Relaxed structures: I4/mmm BaO2(001) on I-4 Cu2ZnSnS4(100)

4 cells of BaO2(001) on 1 of Cu2ZnSnS4(100), with [110] along [010]; the film is strained by +0.7% and +0.4% in the plane and +0.1% along its normal. The learned potential PET-MAD placed the film on the substrate, for up to three pairs of terminations. DFT then relaxed up to 6 Å on each side of the interface, with the rest of the substrate held and the rest of the film rigid, and the same atoms of each slab alone.

The interface (24 Ba, 18 Cu, 48 O, 36 S, 9 Sn and 9 Zn atoms), relaxed in r2SCAN+rVV10:
144
Lattice="5.3958 0 0 0 10.7689 0 0 0 60.48" pbc="T T F"
S 1.429 9.623 7.501
S 3.938 6.584 7.565
Sn 2.661 8.156 8.814
Cu 0.255 10.191 9.207
Zn 5.148 5.97 9.265
Cu 2.686 2.675 10.033
S 1.24 1.166 10.359
S 4.138 4.163 10.411
S 1.423 6.748 10.509
S 4.058 9.38 10.489
Cu 2.729 5.372 11.786
Cu 0.019 8.05 11.77
Zn 2.709 10.719 11.783
Sn 0.029 2.676 11.874
S 4.102 6.687 13.085
S 1.262 9.462 13.123
S 3.975 1.28 13.248
S 1.463 4.11 13.22
Cu 0 0 14.512
Cu 2.698 2.692 14.512
Zn 0 5.385 14.512
Sn 2.698 8.077 14.512
S 1.393 1.3 15.782
S 3.968 4.085 15.817
S 1.305 6.684 15.939
S 4.125 9.469 15.905
Zn 2.698 0 17.21
Sn 0 2.692 17.21
Cu 2.698 5.385 17.21
Cu 0 8.077 17.21
S 4.091 6.684 18.48
S 1.27 9.469 18.515
S 4.003 1.3 18.637
S 1.428 4.085 18.602
Cu 0 0 19.907
Cu 2.698 2.692 19.907
Zn 0 5.385 19.907
Sn 2.698 8.077 19.907
S 1.393 1.3 21.178
S 3.968 4.085 21.213
S 1.305 6.684 21.335
S 4.125 9.469 21.3
Zn 2.698 0 22.605
Sn 0 2.692 22.605
Cu 2.698 5.385 22.605
Cu 0 8.077 22.605
S 4.091 6.684 23.876
S 1.27 9.469 23.91
S 4.003 1.3 24.033
S 1.428 4.085 23.998
Cu 0 0 25.303
Cu 2.698 2.692 25.303
Zn 0 5.385 25.303
Sn 2.698 8.077 25.303
S 1.43 1.275 26.573
S 3.926 4.116 26.595
S 1.284 6.69 26.733
S 4.143 9.459 26.696
Sn 5.35 2.662 27.925
Cu 2.639 5.355 28.023
Zn 2.706 10.722 28.038
Cu 5.363 8.047 28.06
S 3.954 6.735 29.297
S 1.352 9.373 29.312
S 1.248 4.141 29.406
S 4.153 1.179 29.486
Cu 2.709 2.682 29.854
Zn 0.235 5.936 30.512
Cu 5.17 10.221 30.558
Sn 2.742 8.159 30.995
S 1.377 6.64 32.233
S 4.019 9.637 32.288
O 5.345 0.109 34.513
O 2.586 2.756 34.479
O 5.238 5.419 34.495
O 2.579 8.132 34.564
Ba 5.281 8.138 35.217
Ba 2.607 0.06 35.254
Ba 5.283 2.755 35.284
Ba 2.568 5.441 35.272
O 5.311 0.066 35.995
O 2.584 2.75 35.97
O 5.252 5.443 35.981
O 2.578 8.133 36.042
O 2.592 0.072 37.903
O 5.28 2.757 37.904
O 2.572 5.434 37.904
O 5.278 8.137 37.902
Ba 5.285 0.055 38.639
Ba 2.582 2.752 38.64
Ba 5.275 5.453 38.64
Ba 2.581 8.14 38.643
O 2.582 0.062 39.382
O 5.28 2.754 39.382
O 2.582 5.446 39.382
O 5.28 8.138 39.382
O 5.28 0.062 41.3
O 2.582 2.754 41.3
O 5.28 5.446 41.3
O 2.582 8.138 41.3
Ba 2.582 0.062 42.046
Ba 5.28 2.754 42.046
Ba 2.582 5.446 42.046
Ba 5.28 8.138 42.046
O 5.28 0.062 42.791
O 2.582 2.754 42.791
O 5.28 5.446 42.791
O 2.582 8.138 42.791
O 2.582 0.062 44.709
O 5.28 2.754 44.709
O 2.582 5.446 44.709
O 5.28 8.138 44.709
Ba 5.28 0.062 45.454
Ba 2.582 2.754 45.454
Ba 5.28 5.446 45.454
Ba 2.582 8.138 45.454
O 2.582 0.062 46.2
O 5.28 2.754 46.2
O 2.582 5.446 46.2
O 5.28 8.138 46.2
O 5.28 0.062 48.118
O 2.582 2.754 48.118
O 5.28 5.446 48.118
O 2.582 8.138 48.118
Ba 2.578 0.058 48.853
Ba 5.275 2.75 48.853
Ba 2.578 5.443 48.853
Ba 5.275 8.135 48.853
O 5.275 0.062 49.597
O 2.577 2.754 49.597
O 5.275 5.446 49.597
O 2.577 8.139 49.597
O 2.578 0.056 51.488
O 5.276 2.748 51.488
O 2.578 5.44 51.488
O 5.276 8.132 51.488
Ba 5.276 0.051 52.226
Ba 2.578 2.743 52.226
Ba 5.276 5.435 52.226
Ba 2.578 8.128 52.226
O 2.577 0.051 52.983
O 5.275 2.744 52.983
O 2.577 5.436 52.983
O 5.275 8.128 52.983

The strained slab of I4/mmm BaO2(001) alone (24 Ba and 48 O atoms), relaxed in r2SCAN+rVV10:
72
Lattice="5.3958 0 0 0 10.7689 0 0 0 32" pbc="T T F"
O 5.275 0.062 6.755
O 2.577 2.754 6.754
O 5.275 5.446 6.754
O 2.577 8.139 6.755
Ba 2.578 0.062 7.526
Ba 5.276 2.755 7.526
Ba 2.578 5.447 7.526
Ba 5.276 8.139 7.526
O 5.275 0.063 8.244
O 2.577 2.756 8.244
O 5.275 5.447 8.244
O 2.577 8.14 8.244
O 2.577 0.066 10.155
O 5.275 2.758 10.155
O 2.577 5.45 10.155
O 5.275 8.142 10.155
Ba 5.276 0.065 10.893
Ba 2.578 2.757 10.893
Ba 5.276 5.45 10.893
Ba 2.578 8.142 10.893
O 2.579 0.067 11.633
O 5.277 2.759 11.633
O 2.579 5.451 11.633
O 5.277 8.143 11.633
O 5.277 0.067 13.551
O 2.579 2.759 13.551
O 5.277 5.451 13.551
O 2.579 8.143 13.551
Ba 2.579 0.067 14.296
Ba 5.277 2.759 14.296
Ba 2.579 5.451 14.296
Ba 5.277 8.143 14.296
O 5.277 0.067 15.042
O 2.579 2.759 15.042
O 5.277 5.451 15.042
O 2.579 8.143 15.042
O 2.579 0.067 16.959
O 5.277 2.759 16.959
O 2.579 5.451 16.959
O 5.277 8.143 16.959
Ba 5.277 0.067 17.705
Ba 2.579 2.759 17.705
Ba 5.277 5.451 17.705
Ba 2.579 8.143 17.705
O 2.579 0.067 18.45
O 5.277 2.759 18.45
O 2.579 5.451 18.45
O 5.277 8.143 18.45
O 5.277 0.067 20.368
O 2.579 2.759 20.368
O 5.277 5.451 20.368
O 2.579 8.143 20.368
Ba 2.574 0.063 21.103
Ba 5.272 2.755 21.103
Ba 2.574 5.448 21.103
Ba 5.272 8.14 21.103
O 5.272 0.067 21.847
O 2.574 2.759 21.847
O 5.272 5.452 21.847
O 2.574 8.144 21.847
O 2.575 0.061 23.739
O 5.273 2.753 23.739
O 2.575 5.445 23.739
O 5.273 8.137 23.739
Ba 5.273 0.056 24.476
Ba 2.575 2.748 24.476
Ba 5.273 5.44 24.476
Ba 2.575 8.133 24.476
O 2.574 0.057 25.234
O 5.272 2.749 25.234
O 2.574 5.441 25.234
O 5.272 8.133 25.234

The interface (24 Ba, 18 Cu, 48 O, 36 S, 9 Sn and 9 Zn atoms), relaxed in r2SCAN+rVV10:
144
Lattice="5.3958 0 0 0 10.7689 0 0 0 60.48" pbc="T T F"
S 1.843 4.797 7.793
S 3.369 6.274 7.897
Sn 2.123 8.341 9.008
Zn 5.387 5.524 9.183
Cu 2.264 3.329 9.383
Cu 0.347 10.395 9.773
S 1.499 1.409 10.316
S 4.068 4.079 10.469
S 4.008 9.297 10.481
S 1.252 6.74 10.692
Cu 2.706 5.37 11.786
Zn 2.773 10.751 11.779
Sn 0.036 2.68 11.871
Cu 5.345 8.118 11.934
S 4.066 6.667 13.138
S 1.294 9.521 13.148
S 1.458 4.083 13.247
S 4.011 1.289 13.264
Cu 0 0 14.544
Cu 2.698 2.692 14.544
Zn 0 5.385 14.544
Sn 2.698 8.077 14.544
S 1.393 1.3 15.814
S 3.968 4.085 15.849
S 4.125 9.469 15.936
S 1.305 6.684 15.971
Zn 2.698 0 17.242
Sn 0 2.692 17.242
Cu 2.698 5.385 17.242
Cu 0 8.077 17.242
S 4.091 6.684 18.512
S 1.27 9.469 18.547
S 1.428 4.085 18.634
S 4.003 1.3 18.669
Cu 0 0 19.939
Cu 2.698 2.692 19.939
Zn 0 5.385 19.939
Sn 2.698 8.077 19.939
S 1.393 1.3 21.21
S 3.968 4.085 21.245
S 4.125 9.469 21.332
S 1.305 6.684 21.367
Zn 2.698 0 22.637
Sn 0 2.692 22.637
Cu 2.698 5.385 22.637
Cu 0 8.077 22.637
S 4.091 6.684 23.908
S 1.27 9.469 23.942
S 1.428 4.085 24.03
S 4.003 1.3 24.065
Cu 0 0 25.335
Cu 2.698 2.692 25.335
Zn 0 5.385 25.335
Sn 2.698 8.077 25.335
S 1.364 1.324 26.582
S 3.987 4.06 26.642
S 4.112 9.486 26.721
S 1.312 6.684 26.755
Cu 2.735 5.409 28.036
Cu 5.374 8.064 28.039
Zn 2.599 10.763 28.019
Sn 0.017 2.687 28.094
S 4.113 6.681 29.281
S 1.299 9.402 29.31
S 1.473 4.127 29.405
S 3.908 1.3 29.489
Cu 4.844 10.19 30.211
Cu 3.132 3.203 30.518
Zn 0.101 5.556 30.829
Sn 3.06 8.364 30.868
S 4.453 3.932 32.01
S 1.474 6.944 32.029
O 0.206 0.151 34.185
O 2.979 8.283 34.239
O 2.814 2.806 34.258
O 0.166 5.527 34.308
Ba 2.871 5.543 34.79
Ba 0.143 2.843 34.897
Ba 0.25 8.235 34.902
Ba 2.902 0.159 34.966
O 0.205 0.147 35.669
O 2.808 2.842 35.722
O 2.984 8.256 35.709
O 0.174 5.554 35.762
O 2.897 0.159 37.601
O 0.17 2.837 37.599
O 2.886 5.547 37.597
O 0.222 8.247 37.599
Ba 0.198 0.157 38.324
Ba 2.881 2.859 38.331
Ba 0.192 5.54 38.335
Ba 2.907 8.226 38.327
O 2.894 0.156 39.075
O 0.196 2.849 39.075
O 2.894 5.541 39.075
O 0.196 8.233 39.075
O 0.196 0.156 40.993
O 2.894 2.849 40.993
O 0.196 5.541 40.993
O 2.894 8.233 40.993
Ba 2.894 0.156 41.739
Ba 0.196 2.849 41.739
Ba 2.894 5.541 41.739
Ba 0.196 8.233 41.739
O 0.196 0.156 42.484
O 2.894 2.849 42.484
O 0.196 5.541 42.484
O 2.894 8.233 42.484
O 2.894 0.156 44.402
O 0.196 2.849 44.402
O 2.894 5.541 44.402
O 0.196 8.233 44.402
Ba 0.196 0.156 45.148
Ba 2.894 2.849 45.148
Ba 0.196 5.541 45.148
Ba 2.894 8.233 45.148
O 2.894 0.156 45.893
O 0.196 2.849 45.893
O 2.894 5.541 45.893
O 0.196 8.233 45.893
O 0.196 0.156 47.811
O 2.894 2.849 47.811
O 0.196 5.541 47.811
O 2.894 8.233 47.811
Ba 2.889 0.153 48.546
Ba 0.191 2.845 48.546
Ba 2.889 5.537 48.546
Ba 0.191 8.23 48.546
O 0.191 0.157 49.29
O 2.889 2.849 49.29
O 0.191 5.541 49.29
O 2.889 8.233 49.29
O 2.89 0.15 51.182
O 0.192 2.842 51.182
O 2.89 5.535 51.182
O 0.192 8.227 51.182
Ba 0.192 0.146 51.919
Ba 2.89 2.838 51.919
Ba 0.192 5.53 51.919
Ba 2.89 8.222 51.919
O 2.889 0.146 52.676
O 0.191 2.838 52.676
O 2.889 5.531 52.676
O 0.191 8.223 52.676
